Relaxed point defects in ZrN (P63/mmc)

Each is one defect in a periodic cell, named by the atoms that it adds and removes. Nearby atoms may have rearranged, and its site needn't be the most stable one. Unless it was free, the lattice is the bulk crystal's, which may come from another functional.

One N vacancy (N35Zr36), relaxed in r2SCAN:
71
Lattice="-9.6483 0 0 4.8242 -8.3557 0 0 0 10.9655" pbc="T T T"
N 0 -5.568 0.001
N -4.824 -2.778 0.019
N -1.606 -2.786 0.001
N 1.606 -2.786 0.001
N -6.426 -0.004 0.019
N -3.222 -0.004 0.019
Zr -4.824 -6.499 1.273
Zr -1.615 -6.493 1.289
Zr 1.615 -6.493 1.289
Zr -6.434 -3.723 1.289
Zr -3.214 -3.723 1.289
Zr 0 -3.714 1.285
Zr -8.049 -0.926 1.289
Zr -4.824 -0.928 1.283
Zr -1.599 -0.926 1.289
N -3.222 -7.424 2.741
N 0 -7.428 2.741
N 3.222 -7.424 2.741
N -4.824 -4.649 2.741
N -1.605 -4.64 2.741
N 1.605 -4.64 2.741
N -6.431 -1.856 2.741
N -3.217 -1.856 2.741
N 0 -1.86 2.741
Zr -4.824 -6.499 4.21
Zr -1.615 -6.493 4.194
Zr 1.615 -6.493 4.194
Zr -6.434 -3.723 4.194
Zr -3.214 -3.723 4.194
Zr 0 -3.714 4.198
Zr -8.049 -0.926 4.194
Zr -4.824 -0.928 4.199
Zr -1.599 -0.926 4.194
N -3.216 -5.57 5.493
N 0 -5.568 5.482
N 3.216 -5.57 5.493
N -4.824 -2.778 5.464
N -1.606 -2.786 5.482
N 1.606 -2.786 5.482
N -6.426 -0.004 5.464
N -3.222 -0.004 5.464
N 0 -0.001 5.493
Zr -3.164 -7.457 6.738
Zr 3.164 -7.457 6.738
Zr -4.824 -4.582 6.738
Zr 0 -7.43 6.768
Zr -1.612 -4.645 6.771
Zr 1.612 -4.645 6.771
Zr -6.43 -1.855 6.768
Zr -3.218 -1.855 6.768
Zr 0 -1.852 6.771
N -1.617 -6.504 8.224
N 1.617 -6.504 8.224
N -6.423 -3.719 8.224
N -3.225 -3.719 8.224
N 0 -3.714 8.224
N -8.04 -0.918 8.224
N -4.824 -0.928 8.224
N -1.608 -0.918 8.224
Zr -3.164 -7.457 9.71
Zr 3.164 -7.457 9.71
Zr 0 -7.43 9.68
Zr -4.824 -4.582 9.71
Zr -1.612 -4.645 9.677
Zr 1.612 -4.645 9.677
Zr -6.43 -1.855 9.68
Zr -3.218 -1.855 9.68
Zr 0 -1.852 9.677
N -3.216 -5.57 10.956
N 3.216 -5.57 10.956
N 0 -0.001 10.956
